Relaxed structures from a DFT study of the aqueous cleavage of the Si-O bond of SiF3-OH by H3PO4; 3 further explicit waters

They can include metastable forms and fragments. Learned potentials proposed many of the starting structures.

The reactants' complex (3 F, 10 H, 8 O, 1 P and 1 Si atoms, singlet), relaxed in B3LYP-D4 in a continuum of water:
23
pbc="F F F"
F -1.826 1.857 -3.594
Si -0.853 0.98 -2.697
F -1.456 -0.49 -2.734
F 0.543 0.917 -3.45
O -0.753 1.586 -1.233
O 3.489 -0.009 -0.171
P 1.955 -0.004 0.202
O 1.859 -0.522 1.669
O 1.432 1.384 0.017
O 1.292 -1.049 -0.75
O -0.871 -2.125 0.039
O -2.047 0.194 0.878
O -0.254 0.104 2.93
H -2.999 0.337 0.993
H 3.94 -0.87 -0.113
H 1.005 -0.254 2.195
H -1.406 -1.365 0.379
H 0.137 1.549 -0.713
H -0.719 -2.698 0.807
H 0.423 -1.506 -0.417
H -1.762 0.802 0.164
H -0.169 0.973 3.352
H -0.962 0.209 2.245

The products' complex (3 F, 10 H, 8 O, 1 P and 1 Si atoms, singlet), relaxed in B3LYP-D4 in a continuum of water:
23
pbc="F F F"
F 0.361 -2.949 -0.607
Si 0.026 -2.255 0.838
F 1.085 -2.525 2.045
F -0.86 -3.616 1.284
O -1.587 1.646 -1.642
O 0.386 -0.115 -1.992
P 1.509 -0.147 -0.887
O 0.955 -0.828 0.377
O 2.61 -1.09 -1.533
O 2.112 1.177 -0.587
O -1.295 -1.261 1.08
O 0.832 2.353 1.487
O -1.412 1.308 0.967
H 1.402 1.965 0.773
H -0.35 0.55 -1.863
H 2.32 -2.004 -1.705
H -2.433 1.388 -2.045
H -1.395 2.537 -1.98
H 1.212 2.043 2.324
H -1.542 1.502 -0.011
H -2.099 -1.699 1.4
H -0.491 1.725 1.234
H -1.347 0.294 1.044

An intermediate (3 F, 10 H, 8 O, 1 P and 1 Si atoms, singlet), relaxed in B3LYP-D4 in a continuum of water:
23
pbc="F F F"
F -0.619 2.932 -1.543
Si -0.263 2.361 -0.058
F 0.13 3.917 0.46
F -1.503 2.316 1.005
O 1.272 1.812 0.315
O -1.834 -0.87 0.979
P -1.691 -0.374 -0.418
O -1.333 -1.477 -1.479
O -3.082 0.128 -1.006
O -0.636 0.729 -0.607
O 0.396 -1.552 2.285
O 1.997 -0.646 0.566
O 1.284 -1.928 -1.642
H 1.679 -1.563 -2.452
H -0.479 -1.303 1.877
H 1.879 2.477 0.675
H -3.693 0.486 -0.339
H 1.366 -1.028 1.311
H -0.355 -1.677 -1.57
H 1.778 -1.134 -0.285
H 1.732 0.33 0.436
H 0.446 -1.068 3.125
H 1.529 -2.869 -1.637

An intermediate (3 F, 10 H, 8 O, 1 P and 1 Si atoms, singlet), relaxed in B3LYP-D4 in a continuum of water:
23
pbc="F F F"
F 1.358 1.454 -1.733
Si 0.148 1.444 -0.587
F 1.106 2.113 0.621
F -0.414 2.928 -1.123
O -1.267 1.203 0.375
O 1.537 -1.541 1.814
P 0.362 -1.321 0.832
O 0.66 -0.224 -0.183
O -0.928 -0.93 1.617
O 0.185 -2.688 0.132
O -0.933 0.583 -2.078
O -1.084 -2.358 -2.047
O 2.375 0.712 2.652
H 1.957 1.322 2.007
H -2.02 -2.61 -2.004
H -1.083 -1.382 -2.133
H -1.261 -0.02 1.254
H 2.016 0.965 3.517
H -1.757 2.004 0.606
H -0.367 -2.629 -0.744
H -1.875 0.827 -2.052
H 1.9 -0.66 2.226
H -0.615 0.809 -2.97

An intermediate (3 F, 10 H, 8 O, 1 P and 1 Si atoms, singlet), relaxed in B3LYP-D4 in a continuum of water:
23
pbc="F F F"
F -0.201 -1.705 -2.561
Si -0.157 -0.999 -1.053
F -0.364 0.529 -1.788
F -0.007 -2.478 -0.312
O -1.984 -1.131 -0.889
O 0.003 -0.236 0.513
P -0.26 1.059 1.307
O -1.297 0.939 2.363
O 1.112 1.485 1.953
O -0.638 2.183 0.249
O 2.954 1.074 0.042
O 1.685 -0.85 -1.231
O -3.022 -0.984 1.421
H -2.41 -1.1 0.061
H -2.917 -1.809 1.92
H -0.563 1.858 -0.677
H 1.877 1.413 1.315
H 3.109 1.856 -0.515
H 3.834 0.797 0.348
H 2.18 -0.105 -0.762
H 2.038 -0.935 -2.133
H -2.505 -0.547 -1.465
H -2.467 -0.313 1.893

An intermediate (3 F, 10 H, 8 O, 1 P and 1 Si atoms, singlet), relaxed in B3LYP-D4 in a continuum of water:
23
pbc="F F F"
F 0.925 1.628 2.413
Si 0.178 0.395 1.691
F 0.278 -1.131 2.217
F -1.22 0.648 2.571
O 1.783 0.064 0.826
O -0.113 1.019 -2.213
P -0.927 0.301 -1.205
O -0.789 -1.266 -1.248
O -2.456 0.567 -1.343
O -0.574 0.74 0.262
O -3.625 0.473 0.958
O 1.662 -2.15 -0.694
O 2.262 1.787 -1.019
H 1.838 -0.81 0.345
H 1.482 1.587 -1.592
H 0.136 -1.636 -1.14
H -2.976 0.494 -0.463
H -2.89 0.52 1.6
H -4.074 -0.367 1.147
H 1.689 -3.026 -0.276
H 2.31 -2.184 -1.418
H 3.043 1.578 -1.554
H 2.06 0.771 0.134
